Relaxed point defects in Ca2GeO4 (Pbam)

Each is one defect in a periodic cell, named by the atoms that it adds and removes. Nearby atoms may have rearranged, and its site needn't be the most stable one. Unless it was free, the lattice is the bulk crystal's, which may come from another functional.

One O vacancy (Ca24Ge12O47, charge +2), loosely relaxed in r2SCAN:
83
Lattice="5.6741 -9.3127 0 5.6741 9.3127 0 5.6741 0 9.3705" pbc="T T T"
Ca 2.479 -1.807 0
Ca 8.093 -1.68 -0.001
O 4.41 -0.426 0
O 6.881 0.47 0
Ca 3.399 1.823 -0.001
Ca 5.256 6.364 0
O 7.788 -6.382 1.533
O 6.358 -1.693 1.54
Ge 5.674 0.012 1.535
O 10.736 1.66 1.516
O 6.442 7.742 1.512
Ge 8.519 -4.662 1.566
O 3.56 -2.968 1.579
O 9.243 -2.961 1.555
O 4.999 1.722 1.567
O 7.83 2.952 1.556
Ge 8.527 4.649 1.579
Ge 11.163 -0.07 1.812
Ca 6.111 -6.35 3.134
O 9.717 -5.144 3.107
O 7.3 -4.196 3.096
Ca 5.243 -2.998 3.118
Ca 10.922 -3.003 3.125
Ca 8.034 -1.743 3.109
O 4.461 -0.461 3.093
O 10.009 -0.507 3.142
O 6.905 0.471 3.097
Ca 3.259 1.679 3.115
Ca 8.933 1.706 3.133
Ca 6.103 2.991 3.116
O 9.731 4.163 3.125
O 7.302 5.134 3.116
Ca 8.093 7.636 3.149
O 12.499 0.462 3.191
Ge 5.713 0.022 4.546
O 7.802 -6.358 4.682
Ge 8.516 -4.666 4.678
O 9.222 -2.973 4.676
O 6.342 -1.697 4.684
O 12.016 -1.697 4.684
O 4.955 1.686 4.669
O 10.63 1.687 4.699
O 7.802 2.955 4.685
Ge 8.516 4.647 4.688
O 9.222 6.339 4.691
Ge 11.385 0.022 4.822
Ca 8.933 -7.606 6.234
O 9.73 -5.15 6.242
Ca 10.916 -2.998 6.249
Ca 8.094 -1.676 6.217
O 4.337 -0.507 6.223
O 6.826 0.462 6.178
Ca 6.111 2.963 6.233
Ca 10.922 6.309 6.241
O 7.302 -4.178 6.252
Ca 13.71 -1.743 6.258
O 10.136 -0.46 6.277
O 12.577 0.472 6.271
Ca 8.933 1.679 6.252
Ca 11.778 2.992 6.252
O 9.717 4.169 6.26
O 7.3 5.117 6.271
Ge 5.489 -0.068 7.553
Ge 8.528 -4.663 7.789
O 9.234 -2.967 7.789
O 12.032 -1.693 7.828
Ge 11.348 0.012 7.835
O 10.673 1.722 7.801
O 7.789 2.931 7.834
O 13.503 2.952 7.811
Ge 8.52 4.652 7.801
O 9.245 6.354 7.813
O 10.736 -7.652 7.851
O 6.441 -1.57 7.855
Ca 11.752 -6.199 9.369
O 9.725 -5.126 9.369
O 12.993 -4.168 9.368
Ca 10.94 -2.981 9.369
O 15.881 -0.457 9.369
Ca 14.636 1.675 9.368
Ca 11.829 3.011 9.369
O 9.734 4.174 9.368
O 12.982 5.152 9.369

One O vacancy (Ca24Ge12O47, charge +1, atomic moments summing to 0.5 μB), loosely relaxed in r2SCAN:
83
Lattice="5.6741 -9.3127 0 5.6741 9.3127 0 5.6741 0 9.3705" pbc="T T T"
O 7.304 5.146 -0.001
O 7.792 -6.368 1.548
Ge 5.675 0.005 1.532
O 10.684 1.692 1.549
Ge 8.513 -4.66 1.564
O 3.546 -2.956 1.565
O 9.228 -2.961 1.556
O 6.373 -1.696 1.55
O 4.989 1.713 1.562
O 7.822 2.957 1.559
Ge 8.52 4.656 1.569
O 6.403 7.646 1.551
Ge 11.251 -0.042 1.725
Ca 6.109 -6.343 3.136
O 9.718 -5.14 3.115
O 7.299 -4.188 3.112
Ca 5.239 -2.988 3.115
Ca 10.917 -2.995 3.128
Ca 8.061 -1.715 3.114
O 4.468 -0.466 3.1
O 10.075 -0.49 3.106
O 6.897 0.47 3.097
Ca 3.255 1.674 3.109
Ca 8.937 1.696 3.131
Ca 6.104 2.987 3.116
O 9.728 4.173 3.125
O 7.301 5.133 3.12
Ca 8.087 7.639 3.137
O 12.526 0.464 3.204
Ge 5.708 0.016 4.582
O 7.805 -6.358 4.685
Ge 8.515 -4.662 4.682
O 9.216 -2.963 4.682
O 6.355 -1.703 4.676
O 12.029 -1.703 4.691
O 4.955 1.69 4.667
O 10.63 1.69 4.701
O 7.805 2.955 4.683
Ge 8.515 4.651 4.686
O 9.216 6.35 4.686
Ge 11.382 0.016 4.785
Ca 8.938 -7.617 6.238
O 9.728 -5.139 6.244
O 7.302 -4.179 6.248
Ca 8.087 -1.673 6.23
O 6.852 0.464 6.164
Ca 6.109 2.97 6.232
Ca 10.918 6.317 6.238
Ca 10.914 -2.988 6.253
Ca 13.735 -1.715 6.253
O 4.401 -0.49 6.261
O 10.141 -0.466 6.267
O 12.572 0.47 6.271
Ca 8.93 1.674 6.259
Ca 11.779 2.987 6.252
O 9.718 4.173 6.252
O 7.299 5.124 6.256
Ge 5.577 -0.042 7.641
O 10.684 -7.62 7.819
Ge 8.52 -4.656 7.799
O 9.22 -2.956 7.802
O 6.403 -1.666 7.816
O 12.047 -1.696 7.817
Ge 11.349 0.005 7.835
O 10.663 1.713 7.806
O 7.792 2.945 7.82
O 13.496 2.957 7.808
Ge 8.513 4.653 7.803
O 9.229 6.352 7.81
Ca 11.763 -6.261 9.369
O 9.729 -5.123 9.369
O 12.979 -4.176 9.369
Ca 10.928 -2.97 9.369
Ca 8.108 -1.726 9.369
Ca 13.762 -1.683 9.369
O 10.115 -0.452 9.369
O 15.861 -0.463 9.369
O 12.569 0.474 9.369
Ca 14.637 1.678 9.369
Ca 9.012 1.758 9.369
Ca 11.816 2.996 9.369
O 9.725 4.166 9.369
Ca 10.923 6.344 9.369

One Ca vacancy (Ca23Ge12O48, charge -2), loosely relaxed in r2SCAN:
83
Lattice="5.6741 -9.3127 0 5.6741 9.3127 0 5.6741 0 9.3705" pbc="T T T"
O 3.958 -5.106 0
O 4.447 -0.465 -0.001
O 6.885 0.482 -0.001
Ca 9.135 1.86 0
Ge 8.501 -4.625 1.526
O 6.362 -1.706 1.546
Ge 5.653 0 1.538
Ge 11.375 -0.019 1.525
O 7.903 -6.322 1.603
O 3.545 -2.953 1.56
O 9.24 -2.934 1.578
O 10.606 1.603 1.621
O 4.954 1.699 1.565
O 7.781 2.958 1.581
Ge 8.499 4.655 1.558
O 6.379 7.582 1.577
Ca 6.102 -6.328 2.921
O 7.302 -4.147 3.104
Ca 5.237 -2.971 3.118
Ca 10.913 -2.971 3.143
Ca 8.074 -1.688 3.118
O 4.455 -0.476 3.116
O 6.881 0.465 3.13
O 12.585 0.45 3.109
Ca 3.278 1.689 3.131
Ca 8.924 1.663 3.13
O 9.715 4.188 3.108
O 7.293 5.139 3.124
Ca 8.078 7.632 3.121
O 9.76 -5.097 3.191
O 10.128 -0.521 3.199
Ca 6.095 2.984 3.165
O 7.782 -6.344 4.654
Ge 8.52 -4.66 4.674
O 9.203 -2.945 4.699
O 6.388 -1.706 4.672
O 12.063 -1.705 4.696
Ge 5.668 -0.004 4.697
Ge 11.34 -0.004 4.669
O 4.982 1.705 4.713
O 10.657 1.706 4.653
O 7.784 2.968 4.712
Ge 8.516 4.656 4.702
O 9.204 6.369 4.667
Ca 8.923 -7.648 6.235
O 7.292 -4.174 6.245
Ca 10.911 -2.973 6.248
Ca 8.079 -1.68 6.246
Ca 13.748 -1.687 6.249
O 4.457 -0.52 6.175
O 12.556 0.464 6.239
Ca 8.954 1.691 6.235
Ca 11.77 2.983 6.203
O 9.763 4.215 6.173
Ca 10.913 6.34 6.225
O 9.714 -5.126 6.253
O 10.131 -0.476 6.254
O 6.912 0.452 6.254
O 7.303 5.167 6.258
Ca 6.101 2.987 6.443
O 10.606 -7.707 7.746
Ge 8.491 -4.654 7.817
O 9.221 -2.954 7.807
O 6.38 -1.729 7.789
O 12.037 -1.708 7.821
Ge 5.698 -0.019 7.838
Ge 11.328 -0.001 7.83
O 10.629 1.699 7.803
O 7.904 2.99 7.762
O 13.457 2.957 7.787
O 9.239 6.378 7.788
Ge 8.505 4.686 7.851
O 13.069 -4.085 9.369
Ca 10.96 -3.127 9.369
Ca 8.097 -1.706 9.368
Ca 13.759 -1.649 9.369
O 15.826 -0.51 9.367
O 6.91 0.361 9.369
Ca 8.791 1.752 9.369
Ca 11.778 2.926 9.369
O 9.771 4.214 9.367
O 12.927 5.139 9.364
Ca 10.915 6.338 9.368

One Ca vacancy (Ca23Ge12O48, charge -1, atomic moments summing to 0.9 μB), loosely relaxed in r2SCAN:
83
Lattice="5.6741 -9.3127 0 5.6741 9.3127 0 5.6741 0 9.3705" pbc="T T T"
O 3.96 -5.105 0
O 7.398 -4.112 0
Ge 8.521 -4.627 1.541
O 6.367 -1.702 1.543
Ge 5.654 0.003 1.539
Ge 11.392 -0.022 1.52
O 7.899 -6.319 1.601
O 3.55 -2.962 1.563
O 9.23 -2.929 1.565
O 10.604 1.598 1.622
O 4.948 1.699 1.567
O 7.781 2.959 1.583
Ge 8.495 4.654 1.572
O 6.384 7.577 1.576
Ca 6.093 -6.324 2.935
O 7.302 -4.147 3.095
Ca 5.238 -2.969 3.123
Ca 10.919 -2.971 3.136
Ca 8.069 -1.684 3.12
O 4.461 -0.479 3.12
O 12.584 0.45 3.102
O 6.879 0.464 3.131
Ca 3.276 1.672 3.135
Ca 8.914 1.674 3.136
O 9.71 4.186 3.122
O 7.29 5.141 3.13
Ca 8.084 7.63 3.122
O 9.749 -5.101 3.168
O 10.129 -0.51 3.183
Ca 6.094 2.979 3.166
O 7.781 -6.344 4.645
Ge 8.51 -4.657 4.669
O 9.207 -2.949 4.688
O 6.385 -1.702 4.678
O 12.059 -1.701 4.688
Ge 5.67 0 4.697
Ge 11.343 0.001 4.671
O 4.978 1.704 4.715
O 10.653 1.705 4.651
O 7.78 2.969 4.722
Ge 8.507 4.657 4.701
O 9.207 6.364 4.679
Ca 8.917 -7.639 6.234
O 9.709 -5.126 6.24
O 7.291 -4.173 6.238
Ca 10.912 -2.969 6.244
Ca 8.084 -1.682 6.244
Ca 13.744 -1.683 6.248
O 4.458 -0.512 6.188
O 10.135 -0.479 6.248
O 12.554 0.465 6.236
Ca 8.951 1.673 6.231
Ca 11.767 2.98 6.202
O 9.749 4.213 6.197
Ca 10.92 6.341 6.231
O 6.91 0.451 6.263
O 7.304 5.165 6.268
Ca 6.092 2.988 6.433
O 10.605 -7.712 7.747
Ge 8.49 -4.657 7.801
O 9.225 -2.962 7.804
O 6.384 -1.734 7.791
O 12.041 -1.703 7.824
Ge 5.714 -0.022 7.843
Ge 11.328 0.003 7.827
O 10.622 1.699 7.799
O 7.899 2.993 7.765
O 13.456 2.959 7.784
Ge 8.524 4.685 7.832
O 9.23 6.384 7.801
Ca 10.953 -3.114 9.369
Ca 8.102 -1.711 9.368
Ca 13.764 -1.61 9.368
O 10.123 -0.463 9.369
O 15.841 -0.507 9.369
O 6.916 0.365 9.369
O 12.559 0.488 9.369
Ca 8.801 1.741 9.368
Ca 14.788 1.849 9.367
Ca 11.777 2.924 9.368
O 9.767 4.216 9.368
O 12.945 5.137 9.366
Ca 10.922 6.334 9.369

One Ge vacancy (Ca24Ge11O48, charge -4), relaxed in r2SCAN:
83
Lattice="5.6741 -9.3127 0 5.6741 9.3127 0 5.6741 0 9.3705" pbc="T T T"
Ca 6.107 -6.47 0.006
O 7.29 -4.209 0.017
Ca 5.218 -2.991 0.007
Ca 2.318 -1.616 0
Ca 9.031 1.61 0.001
Ca 6.129 2.988 0.008
O 4.06 4.207 0.016
Ca 5.244 6.469 0.006
O 4.468 -0.472 0.06
O 6.881 0.469 0.06
O 7.834 -6.381 1.56
Ge 8.512 -4.657 1.561
O 3.54 -2.968 1.559
O 9.191 -2.932 1.56
O 6.373 -1.727 1.56
Ge 5.675 -0.001 1.56
O 4.976 1.723 1.56
O 10.555 1.916 1.56
O 7.81 2.963 1.56
Ge 8.51 4.655 1.559
O 6.469 7.395 1.56
Ca 6.107 -6.47 3.114
O 9.735 -5.106 3.104
O 7.289 -4.208 3.104
Ca 5.218 -2.991 3.112
Ca 10.917 -2.843 3.114
Ca 8.073 -1.684 3.136
O 4.468 -0.472 3.061
O 6.88 0.469 3.061
Ca 9.03 1.61 3.119
Ca 3.278 1.683 3.136
Ca 6.13 2.988 3.112
Ca 7.993 7.698 3.118
O 9.731 4.21 3.161
O 7.29 5.099 3.163
O 9.892 -0.5 3.698
O 12.806 0.498 3.701
O 6.374 -1.74 4.63
Ge 5.675 -0.001 4.622
O 4.975 1.737 4.631
O 7.831 -6.335 4.708
Ge 8.512 -4.658 4.69
O 9.194 -2.981 4.708
Ge 11.347 -0.002 4.748
O 7.836 2.935 4.683
Ge 8.511 4.655 4.665
O 9.187 6.375 4.684
O 12.038 -1.745 4.796
O 10.663 1.742 4.795
O 4.459 -0.469 6.035
O 6.891 0.468 6.034
Ca 8.931 -7.684 6.221
Ca 8.094 -1.63 6.218
Ca 6.116 2.98 6.213
O 9.741 4.196 6.235
O 7.283 5.114 6.236
Ca 10.909 6.33 6.213
O 9.74 -5.116 6.254
O 7.284 -4.2 6.253
Ca 10.908 -2.982 6.277
Ca 13.769 -1.63 6.273
Ca 8.931 1.627 6.269
Ca 11.79 2.98 6.278
O 10.135 -0.47 6.457
O 12.565 0.468 6.456
O 10.663 -7.571 7.695
O 6.363 -1.746 7.694
Ge 5.672 -0.004 7.742
Ge 8.511 -4.657 7.826
O 9.188 -2.938 7.806
O 13.51 2.935 7.808
O 7.831 2.977 7.782
Ge 8.512 4.655 7.8
O 9.193 6.331 7.783
O 12.049 -1.74 7.861
Ge 11.35 -0.002 7.869
O 10.649 1.735 7.86
O 15.565 -0.501 8.792
O 7.131 0.498 8.788
O 9.733 -5.103 9.328
O 12.964 5.098 9.327
Ca 13.747 -1.684 9.355
Ca 8.951 1.682 9.355

One interstitial O atom (Ca24Ge12O49, charge -2), loosely relaxed in r2SCAN:
85
Lattice="5.6741 -9.3127 0 5.6741 9.3127 0 5.6741 0 9.3705" pbc="T T T"
Ca 6.128 -6.346 0.004
O 7.296 -4.192 0.014
Ca 2.409 -1.625 0.032
O 10.114 -0.466 0.048
O 4.08 4.181 0.02
O 7.312 5.13 0.023
Ca 5.234 6.335 0.021
O 7.843 -6.367 1.562
Ge 8.526 -4.658 1.56
O 3.606 -2.961 1.561
O 9.165 -2.93 1.561
O 6.234 -1.538 1.562
Ge 4.946 -0.239 1.563
O 3.141 -0.12 1.562
Ge 11.334 0.005 1.56
O 5.158 1.559 1.563
O 10.66 1.729 1.562
O 7.825 2.956 1.561
Ge 8.517 4.672 1.561
O 6.347 7.607 1.561
Ca 6.128 -6.346 3.118
O 9.753 -5.131 3.103
O 7.296 -4.191 3.109
Ca 10.908 -2.977 3.1
Ca 8.042 -1.593 3.147
O 10.117 -0.466 3.072
Ca 3.265 1.605 3.128
Ca 8.978 1.721 3.138
Ca 6.139 2.884 3.149
O 9.745 4.194 3.135
O 7.312 5.13 3.098
Ca 8.082 7.687 3.091
Ca 5.27 -2.981 3.182
O 12.471 0.513 3.169
O 4.583 -0.524 3.46
O 7.199 0.507 3.687
O 12.049 -1.721 4.63
Ge 11.326 0.006 4.633
O 7.828 -6.349 4.68
Ge 8.526 -4.65 4.681
O 9.205 -2.944 4.657
O 10.625 1.743 4.678
O 7.814 3.008 4.711
Ge 8.516 4.681 4.688
O 9.228 6.362 4.69
O 6.425 -1.769 4.794
Ge 5.811 0.016 4.811
O 4.983 1.708 4.758
O 10.153 -0.481 6.134
O 12.568 0.47 6.072
O 9.743 -5.099 6.218
O 7.305 -4.17 6.242
Ca 10.927 -2.96 6.195
Ca 13.777 -1.665 6.214
Ca 8.93 1.65 6.21
Ca 11.774 2.997 6.222
Ca 8.932 -7.66 6.28
Ca 8.102 -1.666 6.277
Ca 6.1 2.999 6.27
O 9.743 4.213 6.272
O 7.307 5.143 6.251
Ca 10.928 6.352 6.297
O 4.481 -0.479 6.359
O 6.892 0.468 6.424
O 12.1 -1.768 7.7
Ge 11.486 0.016 7.681
O 10.654 1.707 7.733
O 10.628 -7.569 7.814
Ge 8.514 -4.629 7.804
O 9.228 -2.949 7.802
O 7.828 2.962 7.812
O 13.49 3.009 7.781
Ge 8.527 4.661 7.811
O 9.206 6.367 7.834
O 6.376 -1.721 7.862
Ge 5.652 0.006 7.863
O 12.87 0.511 8.81
O 10.259 -0.523 9.035
Ca 10.944 -2.981 9.311
Ca 13.716 -1.592 9.344
O 6.799 0.514 9.326
Ca 11.816 2.875 9.343
O 9.745 -5.117 9.358
Ca 8.94 1.605 9.365
Ca 14.654 1.72 9.351

One interstitial O atom (Ca24Ge12O49, charge -1, atomic moments summing to 0.9 μB), loosely relaxed in r2SCAN:
85
Lattice="5.6741 -9.3127 0 5.6741 9.3127 0 5.6741 0 9.3705" pbc="T T T"
Ca 6.121 -6.345 0.004
O 7.298 -4.19 0.012
Ca 2.388 -1.687 0.017
O 10.131 -0.466 0.037
O 4.07 4.183 0.016
O 7.313 5.129 0.021
Ca 5.227 6.332 0.019
O 7.839 -6.36 1.561
Ge 8.518 -4.647 1.562
O 3.605 -2.969 1.561
O 9.17 -2.927 1.561
O 6.27 -1.562 1.56
Ge 5.068 -0.22 1.56
O 3.208 -0.137 1.562
Ge 11.343 0.006 1.561
O 5.149 1.573 1.561
O 10.664 1.722 1.561
O 7.821 2.952 1.561
Ge 8.521 4.66 1.561
O 6.354 7.606 1.561
Ca 6.121 -6.346 3.118
O 9.746 -5.129 3.107
O 7.297 -4.19 3.111
Ca 10.901 -2.98 3.103
Ca 8.048 -1.597 3.143
O 10.131 -0.466 3.085
O 12.516 0.498 3.147
Ca 3.272 1.677 3.138
Ca 8.978 1.713 3.137
O 9.743 4.189 3.136
O 7.313 5.129 3.101
Ca 8.062 7.624 3.106
Ca 5.272 -3.004 3.176
Ca 6.142 2.902 3.152
O 4.55 -0.532 3.389
O 7.154 0.509 3.643
O 12.048 -1.721 4.643
Ge 11.336 0.001 4.628
O 7.82 -6.346 4.684
Ge 8.519 -4.646 4.686
O 9.199 -2.94 4.66
O 4.975 1.707 4.749
O 10.639 1.729 4.675
O 7.811 3.002 4.712
Ge 8.517 4.676 4.694
O 9.227 6.359 4.689
O 6.392 -1.746 4.77
Ge 5.801 0.035 4.824
O 12.572 0.467 6.088
O 9.737 -5.103 6.224
O 7.3 -4.165 6.237
Ca 10.918 -2.963 6.202
Ca 13.772 -1.674 6.217
O 10.161 -0.471 6.155
Ca 8.933 1.662 6.215
Ca 11.771 3.009 6.22
Ca 8.933 -7.65 6.278
Ca 8.098 -1.674 6.274
O 4.488 -0.471 6.338
Ca 6.096 3.009 6.272
O 9.738 4.209 6.268
O 7.3 5.148 6.254
Ca 10.919 6.349 6.291
O 6.897 0.467 6.405
O 12.067 -1.745 7.723
Ge 11.475 0.035 7.669
O 10.649 1.708 7.744
O 10.64 -7.584 7.818
Ge 8.516 -4.635 7.798
O 9.227 -2.952 7.804
O 6.374 -1.721 7.85
O 7.82 2.968 7.809
O 13.486 3.003 7.781
Ge 8.519 4.668 7.805
O 9.2 6.373 7.832
Ge 5.663 0.001 7.865
O 12.827 0.51 8.851
O 10.223 -0.531 9.102
Ca 10.946 -3.004 9.316
Ca 13.723 -1.596 9.349
O 6.842 0.499 9.347
Ca 11.817 2.902 9.341
O 9.743 -5.123 9.357
Ca 8.946 1.677 9.355
Ca 14.652 1.714 9.356

One interstitial Ca atom (Ca25Ge12O48, charge +2), loosely relaxed in r2SCAN:
85
Lattice="5.6741 -9.3127 0 5.6741 9.3127 0 5.6741 0 9.3705" pbc="T T T"
O 4.056 -5.129 0.013
Ca 5.193 -2.994 0.022
Ca 7.938 -1.799 0.023
O 4.399 -0.408 0.049
O 6.842 0.475 0.049
Ca 6.159 3.004 0.024
O 4.045 4.193 0.016
O 7.283 5.147 0.012
O 7.287 -4.197 0.06
O 7.777 -6.444 1.561
Ge 8.508 -4.658 1.561
O 9.258 -2.95 1.562
O 3.472 -2.923 1.562
O 6.272 -1.709 1.561
Ge 10.517 -0.361 1.565
Ge 5.628 0.025 1.562
Ca 1.676 0.657 1.559
O 10.847 1.441 1.563
O 4.956 1.756 1.561
O 7.869 2.94 1.561
Ge 8.505 4.667 1.562
O 6.307 7.881 1.562
O 9.718 -5.121 3.106
O 7.289 -4.198 3.064
Ca 5.194 -2.994 3.102
Ca 7.939 -1.796 3.099
O 9.793 -0.548 3.135
O 4.396 -0.409 3.074
O 6.845 0.476 3.073
Ca 6.159 3.002 3.099
O 9.73 4.183 3.109
O 7.283 5.147 3.112
Ca 6.088 -6.282 3.193
Ca 10.893 -3.005 3.172
Ca 8.921 1.674 3.178
Ca 8.069 7.582 3.23
Ca 3.436 1.887 3.269
O 12.899 0.519 3.729
O 6.328 -1.72 4.644
Ge 5.664 0.008 4.566
O 7.786 -6.281 4.728
Ge 8.502 -4.619 4.74
O 9.205 -2.949 4.685
O 11.989 -1.677 4.733
O 10.676 1.664 4.717
O 5.049 1.756 4.702
O 7.828 2.972 4.688
Ge 8.515 4.666 4.696
O 9.207 6.362 4.696
Ge 11.573 0.09 4.992
O 6.959 0.469 6.006
O 4.519 -0.43 6.146
Ca 8.953 -7.641 6.226
Ca 8.106 -1.654 6.196
Ca 6.105 3.055 6.208
O 9.724 4.206 6.233
O 7.298 5.174 6.223
Ca 10.915 6.36 6.218
O 9.725 -5.107 6.26
O 7.297 -4.138 6.269
Ca 10.915 -2.952 6.276
Ca 13.78 -1.652 6.296
O 10.191 -0.43 6.345
Ca 8.953 1.671 6.269
Ca 11.779 3.055 6.285
O 12.633 0.47 6.485
Ge 5.901 0.09 7.5
O 10.676 -7.651 7.778
Ge 8.515 -4.646 7.797
O 9.207 -2.951 7.797
O 6.314 -1.677 7.76
O 12.002 -1.72 7.848
O 10.722 1.757 7.792
O 7.785 3.033 7.766
O 13.503 2.972 7.807
Ge 8.502 4.694 7.752
O 9.205 6.364 7.808
Ge 11.339 0.008 7.924
O 7.229 0.519 8.76
Ca 9.11 1.889 9.224
Ca 11.762 -6.281 9.301
Ca 8.069 -1.731 9.263
Ca 14.595 1.671 9.317
Ca 10.892 6.31 9.322
O 15.461 -0.548 9.369

One interstitial Ge atom (Ca24Ge13O48, charge +4), loosely relaxed in r2SCAN:
85
Lattice="5.6741 -9.3127 0 5.6741 9.3127 0 5.6741 0 9.3705" pbc="T T T"
O 4.082 -5.111 0.012
Ca 5.213 -2.944 0.028
O 4.491 -0.439 0.027
O 6.914 0.472 0.029
Ca 6.195 2.994 0.03
O 7.323 5.128 0.006
O 7.332 -4.174 0.143
O 4.061 4.191 0.13
Ge 6.894 -8.383 1.561
O 7.58 -6.687 1.562
Ge 8.6 -4.489 1.561
O 3.509 -2.934 1.562
O 9.363 -2.777 1.562
O 6.346 -1.696 1.562
Ge 10.41 -0.62 1.563
Ge 5.694 0.016 1.564
O 10.798 1.327 1.562
O 5.053 1.735 1.562
O 7.911 2.941 1.562
Ge 8.541 4.665 1.562
O 6.256 7.765 1.562
O 9.737 -5.121 2.991
O 7.335 -4.174 2.984
Ca 5.213 -2.945 3.096
O 4.49 -0.44 3.097
O 6.915 0.473 3.095
Ca 6.195 2.993 3.093
O 9.757 4.201 3.111
O 7.323 5.128 3.118
Ca 8.106 7.639 3.144
Ca 6.105 -6.141 3.24
Ca 10.964 -3.072 3.2
Ca 7.955 -1.797 3.153
O 9.808 -0.54 3.202
O 12.967 0.484 3.206
Ca 8.951 1.669 3.165
Ca 3.467 1.851 3.172
Ge 5.703 0.011 4.52
Ge 8.537 4.669 4.638
O 7.837 -6.3 4.693
O 9.243 -2.986 4.693
O 6.353 -1.702 4.699
O 12.019 -1.616 4.678
O 10.747 1.633 4.657
O 5.063 1.731 4.699
O 7.87 2.967 4.683
O 9.218 6.363 4.684
Ge 8.548 -4.644 4.824
Ge 11.388 0.011 5.071
O 4.457 -0.448 6.14
O 6.962 0.484 6.139
Ca 8.983 -7.615 6.232
Ca 8.111 -1.672 6.231
Ca 6.158 2.998 6.203
O 9.77 4.177 6.229
O 7.319 5.15 6.227
Ca 10.934 6.331 6.209
O 9.77 -5.135 6.264
O 7.319 -4.162 6.266
Ca 10.933 -2.982 6.285
Ca 13.784 -1.672 6.263
Ca 8.982 1.697 6.263
Ca 11.832 2.997 6.291
O 10.13 -0.448 6.354
O 12.637 0.484 6.354
Ge 5.715 0.011 7.424
Ge 8.549 4.668 7.669
O 10.746 -7.681 7.837
O 9.217 -2.949 7.81
O 12.027 -1.701 7.795
O 6.344 -1.617 7.816
O 10.737 1.731 7.796
O 7.836 3.012 7.801
O 13.544 2.968 7.811
O 9.242 6.326 7.8
Ge 8.537 -4.643 7.854
Ge 11.378 0.012 7.974
Ca 11.778 -6.14 9.254
Ca 13.629 -1.798 9.341
O 15.48 -0.54 9.295
O 7.292 0.484 9.286
Ca 14.624 1.668 9.329
Ca 9.14 1.851 9.322
Ca 10.964 6.24 9.294
Ca 8.107 -1.673 9.35

One interstitial Ge atom (Ca24Ge13O48, charge +2), loosely relaxed in r2SCAN:
85
Lattice="5.6741 -9.3127 0 5.6741 9.3127 0 5.6741 0 9.3705" pbc="T T T"
O 4.066 -5.127 0.019
Ca 5.193 -2.974 0.015
Ca 7.958 -1.803 0.009
O 6.891 0.471 0.03
Ca 6.16 2.987 0.022
O 7.293 5.13 0.018
O 7.299 -4.2 0.068
O 4.035 4.161 0.057
O 7.695 -6.492 1.561
Ge 8.521 -4.642 1.561
O 3.483 -2.918 1.562
O 9.278 -2.93 1.562
O 6.304 -1.713 1.562
Ge 10.524 -0.451 1.564
Ge 5.674 0.017 1.561
Ge 1.547 0.737 1.562
O 11.05 1.338 1.562
O 5.018 1.735 1.562
O 7.892 2.934 1.561
Ge 8.513 4.675 1.561
O 6.252 7.758 1.562
O 9.709 -5.152 3.066
O 7.3 -4.2 3.056
Ca 5.194 -2.975 3.108
Ca 7.959 -1.801 3.113
O 9.797 -0.51 3.139
O 4.478 -0.437 3.131
O 6.892 0.471 3.092
Ca 6.16 2.986 3.101
O 9.741 4.184 3.103
O 7.294 5.129 3.106
Ca 6.098 -6.266 3.215
Ca 10.922 -3.051 3.177
Ca 8.92 1.687 3.189
Ca 3.42 1.8 3.196
Ca 8.083 7.696 3.155
O 12.733 0.575 3.578
Ge 5.692 0.006 4.581
O 7.803 -6.301 4.715
Ge 8.51 -4.634 4.747
O 9.215 -2.963 4.681
O 6.359 -1.719 4.674
O 12.003 -1.657 4.699
O 5.043 1.742 4.693
O 10.642 1.692 4.723
O 7.831 2.978 4.69
Ge 8.511 4.679 4.678
O 9.194 6.379 4.674
Ge 11.499 0.087 4.963
O 6.951 0.483 6.082
Ca 8.956 -7.625 6.216
Ca 8.101 -1.665 6.219
O 4.506 -0.437 6.173
Ca 6.105 3.043 6.206
O 9.729 4.214 6.233
O 7.296 5.166 6.226
Ca 10.912 6.372 6.222
O 9.729 -5.099 6.26
O 7.296 -4.146 6.266
Ca 10.912 -2.941 6.271
Ca 13.774 -1.665 6.274
O 10.179 -0.437 6.319
Ca 8.957 1.687 6.278
Ca 11.78 3.043 6.288
O 12.625 0.482 6.411
Ge 5.827 0.089 7.528
Ge 8.51 4.678 7.745
O 10.641 -7.622 7.771
Ge 8.511 -4.632 7.814
O 9.193 -2.933 7.819
O 6.329 -1.656 7.794
O 12.033 -1.719 7.818
O 10.717 1.743 7.8
O 7.802 3.012 7.778
O 13.504 2.979 7.803
O 9.215 6.349 7.812
Ge 11.366 0.007 7.911
O 7.059 0.576 8.915
Ca 11.772 -6.265 9.278
Ca 8.083 -1.616 9.339
Ca 14.593 1.686 9.305
Ca 9.094 1.801 9.297
Ca 10.921 6.263 9.317
O 15.465 -0.511 9.364
O 10.152 -0.437 9.362
